Relaxed point defects in Li6Nb2O7 (P-1)

Each is one defect in a periodic cell, named by the atoms that it adds and removes. Nearby atoms may have rearranged, and its site needn't be the most stable one. Unless it was free, the lattice is the bulk crystal's, which may come from another functional.

One Li vacancy (Li35Nb12O42, charge -1), loosely relaxed in r2SCAN:
89
Lattice="5.9267 -5.0995 5.6164 7.2183 -5.0143 -5.5396 2.3148 10.2467 0.1424" pbc="T T T"
O 8.367 0.101 -5.408
O 8.168 -2.606 -4.24
O 9.381 2.578 -4.126
Li 7.222 -0.583 -3.749
Li 8.352 4.51 -3.683
O 5.54 -3.829 -3.571
O 6.803 1.335 -3.449
Li 4.935 -2.088 -3.013
Li 5.916 2.983 -3.02
Li 11.21 3.088 -2.877
Li 7.864 -2.702 -2.378
Li 8.634 2.24 -2.379
O 10.665 -6.256 -1.95
O 6.766 -1.186 -1.948
O 7.92 3.955 -1.864
O 12.025 -1.097 -1.813
Li 10.299 -4.252 -1.685
Li 6.287 0.765 -1.639
Li 11.468 0.802 -1.583
Li 7.496 5.888 -1.594
O 4.154 -2.402 -1.279
O 5.301 2.693 -1.214
O 9.311 -2.413 -1.123
O 10.444 2.75 -1.128
O 6.748 -3.806 -0.771
Li 3.404 -0.544 -0.831
Li 8.555 -0.518 -0.803
O 2.728 1.279 -0.755
Li 4.557 4.562 -0.803
Li 12.534 -5.602 -0.748
O 11.872 -3.777 -0.714
Li 13.659 -0.48 -0.719
O 7.873 1.312 -0.721
O 13.022 1.366 -0.65
Li 9.69 4.612 -0.694
O 3.896 6.393 -0.736
Nb 10.007 -6.919 -0.268
Nb 6.028 -1.838 -0.283
Nb 11.163 -1.789 -0.268
Nb 2.014 3.243 -0.205
Nb 7.162 3.285 -0.236
Nb 3.177 8.351 -0.222
O 5.172 0.051 0.022
O 9.135 -5.047 0.137
O 10.292 0.091 0.1
O 6.328 5.185 0.108
Nb 12.255 -8.243 0.438
Nb 8.284 -3.149 0.465
Nb 13.425 -3.094 0.493
Nb 4.267 1.947 0.471
Nb 9.423 1.972 0.484
Nb 5.45 7.054 0.485
O 2.419 -1.222 0.847
O 3.652 3.939 0.808
O 11.562 -6.261 0.945
Li 5.751 -4.474 0.911
O 7.57 -1.169 0.932
Li 1.752 0.594 0.906
Li 10.9 -4.426 0.995
O 12.704 -1.148 1.009
Li 6.9 0.648 0.961
O 8.717 3.941 0.998
Li 2.936 5.714 1.001
Li 12.073 0.689 1.059
O 4.994 -2.607 1.333
O 6.171 2.532 1.421
O 10.172 -2.55 1.45
O 11.285 2.545 1.474
Li 7.977 -5.743 1.802
Li 4.007 -0.7 1.789
Li 9.139 -0.641 1.874
Li 5.134 4.438 1.88
O 7.579 -3.801 2.135
O 3.691 1.206 2.098
O 4.725 6.387 2.139
O 8.744 1.301 2.157
Li 7.874 2.968 2.62
Li 6.907 -2.055 2.657
Li 4.34 -2.904 3.139
Li 5.282 2.139 3.116
Li 9.428 -2.889 3.218
Li 10.57 2.227 3.23
O 8.563 -1.227 3.666
O 9.812 3.928 3.744
Li 7.074 -4.375 3.914
Li 8.234 0.723 3.966
O 6.033 -2.431 4.34
O 7.26 2.641 4.426
O 8.223 5.139 5.744

One Nb vacancy (Li36Nb11O42, charge +1), loosely relaxed in r2SCAN:
89
Lattice="5.9267 -5.0995 5.6164 7.2183 -5.0143 -5.5396 2.3148 10.2467 0.1424" pbc="T T T"
O 9.532 5.221 -5.379
O 8.422 0.105 -5.331
O 8.17 -2.59 -4.219
O 9.402 2.545 -4.124
Li 7.245 -0.621 -3.746
Li 8.376 4.504 -3.709
O 5.564 -3.815 -3.549
O 6.802 1.298 -3.44
Li 5.77 2.922 -3.211
Li 4.827 -2.099 -3.097
Li 11.095 3.074 -2.905
Li 10.491 -1.922 -2.451
Li 7.652 -2.81 -2.356
Li 8.654 2.306 -2.342
O 12.019 -1.051 -2.046
O 10.691 -6.232 -1.926
O 6.764 -1.11 -1.94
O 7.988 4.065 -1.838
Li 6.396 0.851 -1.655
Li 10.428 -4.209 -1.594
Li 11.525 0.627 -1.649
Li 7.545 5.994 -1.6
O 4.208 -2.315 -1.282
O 9.186 -2.58 -1.227
O 5.367 2.78 -1.227
O 10.438 2.763 -1.114
Li 13.369 -0.663 -0.878
Li 3.247 -0.523 -0.93
Li 4.365 4.571 -0.927
Li 8.709 -0.728 -0.784
Li 12.57 -5.643 -0.748
O 2.734 1.296 -0.733
Li 9.61 4.571 -0.712
O 3.909 6.431 -0.741
O 12.042 -3.814 -0.622
O 6.708 -3.59 -0.627
O 13 1.335 -0.624
O 7.935 1.546 -0.615
Nb 10.021 -6.961 -0.324
Nb 5.925 -1.692 -0.336
Nb 7.017 3.492 -0.295
Nb 1.997 3.242 -0.197
Nb 3.125 8.375 -0.23
O 5.209 0.105 0.023
O 6.302 5.246 0.052
O 9.141 -5.079 0.155
O 10.26 0.106 0.15
Nb 12.259 -8.274 0.433
Nb 8.594 -3.258 0.49
Nb 13.412 -3.113 0.495
Nb 9.614 1.805 0.504
Nb 4.284 1.975 0.512
Nb 5.422 7.13 0.511
O 7.577 -1.331 0.795
O 2.401 -1.18 0.83
O 3.638 3.943 0.811
O 11.548 -6.306 0.937
Li 12.093 0.363 0.897
Li 1.731 0.616 0.931
O 8.634 3.823 0.891
Li 5.893 -4.303 1.002
O 12.819 -1.357 0.97
Li 7.02 0.772 1.012
Li 2.949 5.736 1.024
Li 11.084 -4.413 1.077
O 4.976 -2.473 1.343
O 6.192 2.566 1.349
O 11.221 2.548 1.49
O 10.035 -2.721 1.598
Li 7.873 -5.776 1.81
Li 3.956 -0.68 1.841
Li 5.158 4.487 1.845
Li 9.118 -0.721 1.882
O 7.498 -3.859 2.061
O 3.67 1.28 2.135
O 8.712 1.27 2.136
O 4.77 6.462 2.132
Li 7.812 2.955 2.539
Li 6.765 -2.15 2.553
Li 4.266 -2.961 3.099
Li 9.212 -2.981 3.241
Li 10.502 2.213 3.245
Li 5.488 2.315 3.31
O 8.575 -1.211 3.692
O 9.84 3.944 3.762
Li 7.024 -4.356 3.904
Li 8.206 0.76 3.968
O 6.044 -2.455 4.349
O 7.276 2.589 4.403

One Nb vacancy (Li36Nb11O42, charge +3), loosely relaxed in r2SCAN:
89
Lattice="5.9267 -5.0995 5.6164 7.2183 -5.0143 -5.5396 2.3148 10.2467 0.1424" pbc="T T T"
O 9.515 5.209 -5.387
O 8.403 0.075 -5.324
O 8.127 -2.622 -4.214
O 9.386 2.554 -4.115
Li 7.23 -0.629 -3.764
Li 8.35 4.419 -3.657
O 5.609 -3.856 -3.548
O 6.774 1.278 -3.453
Li 4.777 -2.156 -3.171
Li 5.781 2.936 -3.21
Li 11.024 3.07 -2.959
Li 10.509 -1.857 -2.478
Li 8.561 2.259 -2.367
Li 7.65 -2.816 -2.324
O 10.686 -6.188 -1.96
O 6.729 -1.121 -1.976
O 12.064 -1.026 -2.028
O 7.969 4.048 -1.827
Li 6.378 0.842 -1.659
Li 10.427 -4.121 -1.618
Li 11.534 0.632 -1.61
Li 7.52 5.981 -1.592
O 4.187 -2.348 -1.303
O 9.195 -2.547 -1.234
O 5.368 2.77 -1.226
O 10.494 2.852 -1.098
Li 13.384 -0.728 -0.858
Li 3.233 -0.531 -0.927
Li 4.405 4.581 -0.898
Li 12.557 -5.679 -0.772
Li 8.718 -0.656 -0.81
O 2.727 1.293 -0.722
Li 9.532 4.648 -0.716
O 3.925 6.419 -0.723
O 12.027 -3.836 -0.625
O 6.711 -3.59 -0.639
O 7.957 1.538 -0.61
O 13.032 1.57 -0.513
Nb 9.88 -6.813 -0.405
Nb 5.883 -1.713 -0.388
Nb 2.025 3.259 -0.253
Nb 7.013 3.473 -0.278
Nb 3.138 8.314 -0.237
O 5.197 0.082 0.021
O 9.142 -5.055 0.128
O 10.295 0.167 0.123
O 6.304 5.229 0.091
Nb 12.428 -8.417 0.477
Nb 8.577 -3.146 0.496
Nb 13.389 -3.128 0.485
Nb 4.294 1.972 0.501
Nb 9.582 1.813 0.584
Nb 5.429 7.11 0.556
O 11.477 -6.463 0.803
O 7.582 -1.332 0.773
O 2.397 -1.206 0.825
O 3.626 3.936 0.838
Li 12.106 0.413 0.934
O 8.639 3.809 0.894
Li 5.896 -4.302 1.009
O 12.82 -1.356 0.951
Li 1.912 0.626 1.046
Li 6.994 0.732 1.004
Li 11.068 -4.404 1.059
Li 2.924 5.713 1.059
O 4.976 -2.486 1.335
O 6.19 2.535 1.353
O 11.215 2.574 1.491
O 10.04 -2.697 1.582
Li 7.86 -5.766 1.821
Li 3.996 -0.683 1.801
Li 9.15 -0.716 1.886
Li 5.174 4.497 1.854
O 7.523 -3.856 2.039
O 3.607 1.28 2.098
O 8.704 1.243 2.158
O 4.761 6.47 2.172
Li 6.726 -2.172 2.524
Li 7.804 2.968 2.567
Li 4.298 -2.926 3.132
Li 9.276 -2.998 3.252
Li 10.606 2.249 3.297
Li 5.493 2.312 3.304
O 8.612 -1.212 3.689
O 9.817 3.945 3.773
Li 7.085 -4.358 3.852
Li 8.201 0.76 3.984
O 6.05 -2.493 4.354
O 7.28 2.55 4.411

One Nb vacancy (Li36Nb11O42, charge -1), loosely relaxed in r2SCAN:
89
Lattice="5.9267 -5.0995 5.6164 7.2183 -5.0143 -5.5396 2.3148 10.2467 0.1424" pbc="T T T"
O 8.422 0.112 -5.343
O 9.544 5.217 -5.347
O 8.183 -2.57 -4.23
O 9.376 2.523 -4.139
Li 7.24 -0.627 -3.761
Li 8.359 4.51 -3.691
O 5.65 -3.799 -3.484
O 6.784 1.291 -3.474
Li 5.804 2.929 -3.17
Li 4.816 -2.116 -3.076
Li 11.163 3.113 -2.855
Li 10.5 -1.915 -2.487
Li 7.61 -2.809 -2.371
Li 8.604 2.25 -2.393
O 12.053 -1.062 -2.061
O 6.639 -1.152 -1.991
O 10.685 -6.242 -1.907
O 7.986 4.021 -1.845
Li 6.336 0.828 -1.69
Li 10.414 -4.228 -1.618
Li 11.449 0.574 -1.568
Li 7.498 5.917 -1.539
O 4.186 -2.331 -1.257
O 9.165 -2.527 -1.25
O 5.288 2.692 -1.232
O 10.431 2.861 -1.108
Li 13.376 -0.649 -0.875
Li 3.245 -0.543 -0.893
Li 12.526 -5.67 -0.778
Li 8.738 -0.591 -0.757
Li 4.563 4.578 -0.81
O 12.039 -3.821 -0.656
O 2.721 1.289 -0.742
O 7.892 1.323 -0.747
Li 9.609 4.652 -0.691
O 3.912 6.404 -0.74
O 6.72 -3.595 -0.621
O 13.002 1.327 -0.613
Nb 9.998 -6.977 -0.256
Nb 5.905 -1.723 -0.338
Nb 7.161 3.322 -0.254
Nb 2.01 3.249 -0.222
Nb 3.151 8.359 -0.207
O 9.193 -5.018 0.137
O 5.172 0.053 0.053
O 10.226 0.183 0.129
O 6.311 5.234 0.096
Nb 12.257 -8.28 0.453
Nb 8.623 -3.208 0.486
Nb 13.403 -3.108 0.463
Nb 4.3 1.978 0.459
Nb 9.455 1.978 0.456
Nb 5.422 7.072 0.527
O 7.562 -1.321 0.784
Li 11.95 0.342 0.826
O 3.632 3.939 0.832
O 11.575 -6.301 0.922
O 2.407 -1.192 0.853
Li 1.753 0.627 0.939
Li 5.872 -4.356 0.994
Li 11.083 -4.409 1.041
O 12.815 -1.352 0.959
Li 7.02 0.692 0.997
O 8.677 3.99 1.012
Li 2.946 5.728 1.019
O 4.97 -2.515 1.354
O 6.202 2.487 1.359
O 11.285 2.617 1.512
O 10.075 -2.678 1.573
Li 7.914 -5.749 1.838
Li 9.196 -0.609 1.786
Li 5.207 4.494 1.822
Li 3.952 -0.679 1.852
O 7.557 -3.821 2.066
O 3.658 1.282 2.114
O 8.7 1.324 2.145
O 4.723 6.461 2.157
Li 6.813 -2.141 2.565
Li 7.821 2.996 2.572
Li 4.254 -2.952 3.126
Li 10.429 2.191 3.182
Li 9.301 -2.927 3.253
Li 5.487 2.293 3.26
O 8.525 -1.21 3.652
O 9.845 3.948 3.785
Li 7.038 -4.347 3.901
Li 8.24 0.748 3.943
O 6.037 -2.471 4.346
O 7.279 2.59 4.402

One Nb vacancy (Li36Nb11O42, charge -3), loosely relaxed in r2SCAN:
89
Lattice="5.9267 -5.0995 5.6164 7.2183 -5.0143 -5.5396 2.3148 10.2467 0.1424" pbc="T T T"
O 9.533 5.215 -5.385
O 8.417 0.115 -5.295
O 8.168 -2.596 -4.224
O 9.379 2.536 -4.138
Li 7.196 -0.602 -3.732
Li 8.354 4.498 -3.698
O 5.618 -3.818 -3.521
O 6.808 1.31 -3.439
Li 5.716 2.889 -3.182
Li 4.921 -2.077 -3.004
Li 11.177 3.104 -2.864
Li 10.516 -1.9 -2.492
Li 7.608 -2.828 -2.391
Li 8.551 2.231 -2.41
O 12.088 -1.056 -2.069
O 6.606 -1.192 -1.989
O 10.709 -6.239 -1.925
O 7.931 3.981 -1.875
Li 10.357 -4.196 -1.574
Li 11.476 0.586 -1.579
Li 6.299 0.765 -1.643
Li 7.491 5.894 -1.565
O 9.143 -2.468 -1.28
O 4.137 -2.393 -1.273
O 5.289 2.711 -1.204
O 10.436 2.889 -1.115
Li 13.392 -0.647 -0.864
Li 12.519 -5.659 -0.755
Li 7.374 -5.582 -0.787
Li 3.407 -0.54 -0.813
O 7.898 1.307 -0.751
Li 4.547 4.553 -0.787
O 6.7 -3.799 -0.729
O 12.042 -3.812 -0.663
Li 8.765 -0.551 -0.735
O 2.716 1.271 -0.738
O 3.902 6.39 -0.728
O 13.002 1.345 -0.639
Nb 9.997 -6.92 -0.253
Nb 6.064 -1.846 -0.269
Nb 7.175 3.304 -0.252
Nb 2.018 3.242 -0.191
Nb 3.166 8.356 -0.225
O 9.183 -5.019 0.133
O 5.163 0.068 0.08
O 10.279 0.216 0.072
O 6.298 5.197 0.126
Nb 12.235 -8.261 0.432
Nb 8.41 -3.085 0.421
Nb 13.391 -3.116 0.481
Nb 4.31 1.945 0.461
Nb 9.458 1.975 0.453
Nb 5.454 7.087 0.472
Li 11.981 0.4 0.831
O 11.575 -6.273 0.923
O 12.814 -1.345 0.944
O 2.408 -1.19 0.853
O 7.616 -1.139 0.915
Li 1.738 0.613 0.911
O 3.632 3.935 0.87
Li 5.852 -4.413 0.976
Li 10.895 -4.309 0.988
Li 6.963 0.658 0.952
O 8.687 3.975 1.019
Li 2.968 5.74 1.029
O 4.981 -2.548 1.348
O 6.22 2.459 1.372
O 11.302 2.586 1.487
O 10.023 -2.66 1.589
Li 7.949 -5.69 1.796
Li 3.995 -0.657 1.819
Li 9.273 -0.712 1.778
Li 5.211 4.517 1.813
O 7.479 -3.802 2.077
O 3.639 1.304 2.134
O 4.739 6.472 2.141
O 8.787 1.342 2.166
Li 6.822 -2.096 2.612
Li 7.873 2.989 2.583
Li 4.2 -2.964 3.095
Li 9.205 -2.961 3.191
Li 10.506 2.212 3.186
Li 5.505 2.294 3.259
O 8.528 -1.202 3.698
O 9.813 3.938 3.749
Li 7.038 -4.362 3.892
Li 8.268 0.745 3.923
O 6.039 -2.45 4.358
O 7.284 2.567 4.405

One O vacancy (Li36Nb12O41, charge +2), loosely relaxed in r2SCAN:
89
Lattice="5.9267 -5.0995 5.6164 7.2183 -5.0143 -5.5396 2.3148 10.2467 0.1424" pbc="T T T"
O 8.333 0.094 -5.375
O 9.369 2.629 -4.133
Li 7.073 -0.518 -3.698
Li 8.419 4.533 -3.685
O 5.941 -3.733 -3.442
O 6.817 1.383 -3.435
Li 4.949 -2.1 -3.024
Li 10.239 -2.033 -2.866
Li 6.002 3.07 -2.947
Li 11.183 3.085 -2.885
Li 7.503 -2.908 -2.36
Li 8.636 2.245 -2.38
O 10.702 -6.237 -1.924
O 6.675 -1.187 -1.939
O 11.833 -1.164 -1.916
O 7.816 3.951 -1.892
Li 6.342 0.77 -1.67
Li 10.26 -4.31 -1.632
Li 11.47 0.802 -1.611
Li 7.493 5.901 -1.59
O 4.143 -2.51 -1.291
O 9.28 -2.406 -1.22
O 5.256 2.68 -1.175
O 10.457 2.77 -1.124
Li 3.317 -0.66 -0.939
Li 12.364 -5.57 -0.849
Li 8.515 -0.531 -0.816
Li 4.512 4.506 -0.756
O 6.731 -3.841 -0.726
O 11.875 -3.731 -0.691
Li 13.73 -0.42 -0.728
O 7.871 1.316 -0.696
O 13.077 1.395 -0.691
O 2.76 1.451 -0.654
Li 9.732 4.609 -0.678
O 3.869 6.347 -0.711
Nb 10.034 -6.943 -0.257
Nb 6.007 -1.912 -0.276
Nb 1.799 3.392 -0.304
Nb 11.144 -1.779 -0.214
Nb 7.173 3.291 -0.241
Nb 3.177 8.337 -0.23
O 9.156 -5.047 0.113
O 5.136 0.021 0.08
O 10.299 0.095 0.088
O 6.263 5.101 0.224
Nb 12.377 -8.225 0.444
Nb 8.302 -3.165 0.455
Nb 13.425 -3.034 0.523
Nb 4.421 1.745 0.472
Nb 9.461 1.975 0.467
Nb 5.432 7.014 0.507
O 2.435 -1.252 0.816
O 3.431 3.681 0.846
O 11.561 -6.238 0.905
O 7.578 -1.197 0.879
Li 1.794 0.56 0.859
Li 5.75 -4.501 0.965
Li 10.891 -4.408 0.994
O 12.726 -1.089 0.97
Li 12.032 0.69 0.958
O 8.718 3.93 0.999
Li 7.078 0.64 1.065
Li 2.956 5.76 1.059
O 4.973 -2.614 1.338
O 10.157 -2.531 1.422
O 6.088 2.437 1.408
O 11.352 2.5 1.481
Li 8.01 -5.75 1.787
Li 3.946 -0.754 1.841
Li 9.154 -0.641 1.828
Li 5.137 4.436 1.843
O 7.608 -3.8 2.123
O 3.54 1.219 2.078
O 8.725 1.306 2.121
O 4.61 6.339 2.105
Li 6.894 -2.047 2.578
Li 8.082 3.047 2.672
Li 4.391 -2.879 3.167
Li 9.417 -2.841 3.23
Li 5.572 2.218 3.263
Li 10.666 2.198 3.257
O 8.449 -1.212 3.583
O 9.867 3.916 3.741
Li 7.104 -4.381 3.905
Li 8.273 0.772 3.885
O 6.048 -2.343 4.269
O 7.232 2.642 4.393
O 5.962 -5.096 5.535

One O vacancy (Li36Nb12O41, charge +4), loosely relaxed in r2SCAN:
89
Lattice="5.9267 -5.0995 5.6164 7.2183 -5.0143 -5.5396 2.3148 10.2467 0.1424" pbc="T T T"
O 8.359 0.127 -5.381
O 9.362 2.686 -4.139
Li 7.07 -0.526 -3.708
Li 8.36 4.533 -3.638
O 5.952 -3.739 -3.467
O 6.808 1.376 -3.42
Li 4.89 -2.126 -3.057
Li 10.239 -2.038 -2.861
Li 11.153 3.049 -2.934
Li 5.979 3.072 -2.933
Li 7.535 -2.918 -2.38
Li 8.69 2.271 -2.351
O 10.703 -6.241 -1.952
O 6.681 -1.189 -1.951
O 11.867 -1.157 -1.883
O 7.791 3.956 -1.874
Li 6.335 0.771 -1.66
Li 10.263 -4.31 -1.641
Li 11.439 0.818 -1.589
Li 7.544 5.907 -1.631
O 4.15 -2.56 -1.285
O 9.294 -2.394 -1.216
O 5.261 2.65 -1.168
O 10.452 2.76 -1.132
Li 12.373 -5.557 -0.881
Li 3.317 -0.738 -0.949
Li 8.541 -0.52 -0.808
Li 13.548 -0.415 -0.825
Li 4.401 4.441 -0.831
O 6.731 -3.839 -0.723
O 11.895 -3.723 -0.695
O 7.881 1.307 -0.683
O 13.069 1.424 -0.675
Li 9.722 4.604 -0.696
O 2.748 1.454 -0.645
O 3.908 6.541 -0.598
Nb 10.015 -6.921 -0.29
Nb 6.028 -1.897 -0.323
Nb 1.805 3.409 -0.275
Nb 3.012 8.511 -0.288
Nb 11.143 -1.784 -0.193
Nb 7.176 3.248 -0.237
O 9.151 -5.045 0.082
O 5.115 -0.018 0.096
O 10.306 0.098 0.113
O 6.266 5.089 0.241
Nb 12.384 -8.18 0.444
Nb 8.311 -3.156 0.433
Nb 4.415 1.718 0.469
Nb 9.47 1.965 0.489
Nb 13.406 -3.046 0.575
Nb 5.583 6.849 0.553
O 2.379 -1.428 0.701
O 11.548 -6.24 0.888
O 7.565 -1.205 0.89
Li 1.863 0.581 0.903
O 3.444 3.68 0.852
Li 10.873 -4.422 0.986
O 12.732 -1.088 0.965
Li 12.044 0.703 0.985
O 8.723 3.909 0.994
Li 5.921 -4.499 1.055
Li 7.078 0.624 1.097
Li 2.957 5.843 1.068
O 4.919 -2.669 1.329
O 10.156 -2.543 1.428
O 6.083 2.438 1.421
O 11.35 2.517 1.482
Li 8.038 -5.764 1.767
Li 3.92 -0.78 1.805
Li 9.161 -0.641 1.837
Li 5.083 4.361 1.872
O 7.583 -3.797 2.091
O 3.485 1.185 2.052
O 8.735 1.309 2.146
O 4.633 6.306 2.112
Li 6.963 -2.012 2.594
Li 8.012 3.028 2.609
Li 4.423 -2.87 3.196
Li 9.437 -2.854 3.239
Li 5.547 2.193 3.271
Li 10.666 2.236 3.29
O 8.536 -1.177 3.634
O 9.846 3.958 3.732
Li 7.149 -4.296 3.868
Li 8.298 0.8 3.919
O 6.078 -2.347 4.26
O 7.269 2.691 4.392
O 5.964 -5.065 5.512

One O vacancy (Li36Nb12O41, charge -2), loosely relaxed in r2SCAN:
89
Lattice="5.9267 -5.0995 5.6164 7.2183 -5.0143 -5.5396 2.3148 10.2467 0.1424" pbc="T T T"
O 8.411 0.115 -5.416
O 8.167 -2.668 -4.087
O 9.402 2.588 -4.12
Li 7.24 -0.609 -3.716
Li 8.386 4.548 -3.684
O 5.608 -3.79 -3.546
O 6.842 1.332 -3.437
Li 9.729 -2.324 -3.012
Li 4.909 -2.078 -3.026
Li 6.035 3.022 -2.986
Li 11.245 3.072 -2.869
Li 7.249 -2.988 -2.488
Li 8.673 2.242 -2.368
O 10.662 -6.291 -1.968
O 6.658 -1.213 -1.966
O 7.926 3.948 -1.875
O 11.974 -1.116 -1.813
Li 10.328 -4.362 -1.623
Li 6.271 0.764 -1.625
Li 11.467 0.796 -1.575
Li 7.453 5.871 -1.588
O 4.112 -2.411 -1.29
O 5.348 2.702 -1.256
O 9.314 -2.349 -1.158
O 10.454 2.722 -1.132
Li 4.432 4.485 -0.979
Li 12.599 -5.593 -0.756
O 6.734 -3.826 -0.781
Li 3.422 -0.515 -0.79
Li 8.545 -0.523 -0.779
O 11.896 -3.781 -0.682
Li 13.674 -0.472 -0.693
O 2.722 1.295 -0.74
O 7.874 1.303 -0.708
Li 9.708 4.599 -0.7
O 3.888 6.384 -0.732
O 13.024 1.345 -0.617
Nb 10.032 -6.948 -0.277
Nb 5.999 -1.836 -0.253
Nb 11.176 -1.793 -0.211
Nb 2.08 3.24 -0.181
Nb 7.155 3.281 -0.241
Nb 3.186 8.351 -0.224
O 0.008 -0.005 0.003
O 9.167 -5.038 0.071
O 5.163 0.005 0.089
O 6.326 5.184 0.079
O 10.302 0.089 0.16
Nb 12.349 -8.202 0.387
Nb 8.294 -3.144 0.43
Nb 13.463 -3.099 0.511
Nb 9.432 1.987 0.498
Nb 4.211 2.073 0.462
Nb 5.442 7.036 0.481
O 11.603 -6.243 0.907
Li 5.764 -4.475 0.887
O 2.429 -1.238 0.86
O 7.574 -1.158 0.91
Li 1.788 0.604 0.938
Li 10.923 -4.423 0.986
O 12.736 -1.139 1.021
Li 6.851 0.658 0.963
O 8.733 3.954 0.982
Li 2.935 5.747 1.003
Li 12.14 0.718 1.099
O 4.976 -2.669 1.316
O 10.19 -2.575 1.435
O 6.151 2.612 1.432
O 11.31 2.578 1.489
Li 7.987 -5.74 1.79
Li 4.009 -0.629 1.79
Li 9.139 -0.6 1.867
Li 5.136 4.428 1.877
O 7.587 -3.803 2.091
O 4.689 6.337 2.119
O 3.667 1.237 2.192
O 8.726 1.341 2.156
Li 7.882 3.002 2.63
Li 7.05 -2.017 2.702
Li 4.392 -2.897 3.131
Li 5.255 2.118 3.117
Li 9.529 -2.789 3.261
Li 10.617 2.261 3.257
O 8.621 -1.154 3.613
O 9.805 3.943 3.733
Li 7.109 -4.353 3.892
Li 8.244 0.712 3.951
O 5.992 -2.478 4.249
O 7.255 2.668 4.431

One O vacancy (Li36Nb12O41, charge -1, atomic moments summing to 0.8 μB), loosely relaxed in r2SCAN:
89
Lattice="5.9267 -5.0995 5.6164 7.2183 -5.0143 -5.5396 2.3148 10.2467 0.1424" pbc="T T T"
O 8.401 0.129 -5.435
O 8.193 -2.599 -4.147
O 9.39 2.595 -4.123
Li 7.232 -0.612 -3.725
Li 8.389 4.527 -3.683
O 5.649 -3.781 -3.529
O 6.838 1.328 -3.442
Li 9.774 -2.251 -2.997
Li 4.902 -2.072 -3.022
Li 6.038 3.02 -2.985
Li 11.229 3.076 -2.876
Li 7.304 -2.967 -2.482
Li 8.67 2.239 -2.367
O 10.67 -6.284 -1.965
O 6.672 -1.213 -1.96
O 7.902 3.944 -1.877
O 11.947 -1.124 -1.831
Li 10.317 -4.352 -1.625
Li 6.29 0.751 -1.637
Li 11.458 0.792 -1.582
Li 7.45 5.875 -1.575
O 4.125 -2.424 -1.28
O 9.305 -2.366 -1.166
O 5.336 2.697 -1.244
O 10.449 2.73 -1.129
Li 4.521 4.538 -0.927
O 6.728 -3.826 -0.773
Li 3.413 -0.527 -0.807
Li 8.548 -0.524 -0.775
Li 12.572 -5.592 -0.745
O 11.885 -3.777 -0.686
Li 13.672 -0.478 -0.71
O 2.738 1.304 -0.742
O 7.876 1.303 -0.705
Li 9.697 4.6 -0.7
O 3.889 6.392 -0.728
O 13.021 1.347 -0.625
Nb 10.018 -6.933 -0.277
Nb 6.005 -1.843 -0.261
Nb 11.173 -1.795 -0.211
Nb 2.068 3.275 -0.214
Nb 7.162 3.279 -0.233
Nb 3.183 8.364 -0.223
O 0.003 -0.003 0.001
O 9.153 -5.039 0.074
O 5.164 -0.003 0.085
O 6.309 5.171 0.093
O 10.302 0.087 0.153
Nb 12.308 -8.221 0.399
Nb 8.287 -3.153 0.433
Nb 13.45 -3.098 0.505
Nb 4.276 2.014 0.457
Nb 9.436 1.977 0.503
Nb 5.444 7.04 0.489
O 11.585 -6.253 0.911
Li 5.757 -4.479 0.905
O 2.427 -1.232 0.855
O 7.576 -1.173 0.918
Li 1.774 0.61 0.91
Li 10.917 -4.428 0.99
O 12.733 -1.137 1.011
Li 6.879 0.643 0.968
O 8.727 3.947 0.991
Li 2.924 5.773 1.009
Li 12.101 0.701 1.077
O 4.984 -2.655 1.324
O 10.178 -2.573 1.431
O 6.16 2.579 1.428
O 11.313 2.563 1.49
Li 7.982 -5.741 1.798
Li 4.004 -0.641 1.786
Li 9.15 -0.612 1.858
Li 5.151 4.429 1.873
O 7.588 -3.801 2.098
O 4.681 6.337 2.118
O 3.657 1.262 2.168
O 8.723 1.325 2.158
Li 7.887 2.994 2.633
Li 6.997 -2.037 2.677
Li 4.387 -2.898 3.132
Li 5.281 2.124 3.128
Li 9.515 -2.829 3.241
Li 10.621 2.26 3.264
O 8.636 -1.171 3.639
O 9.821 3.947 3.744
Li 7.109 -4.355 3.901
Li 8.244 0.731 3.957
O 6.01 -2.473 4.3
O 7.252 2.671 4.429
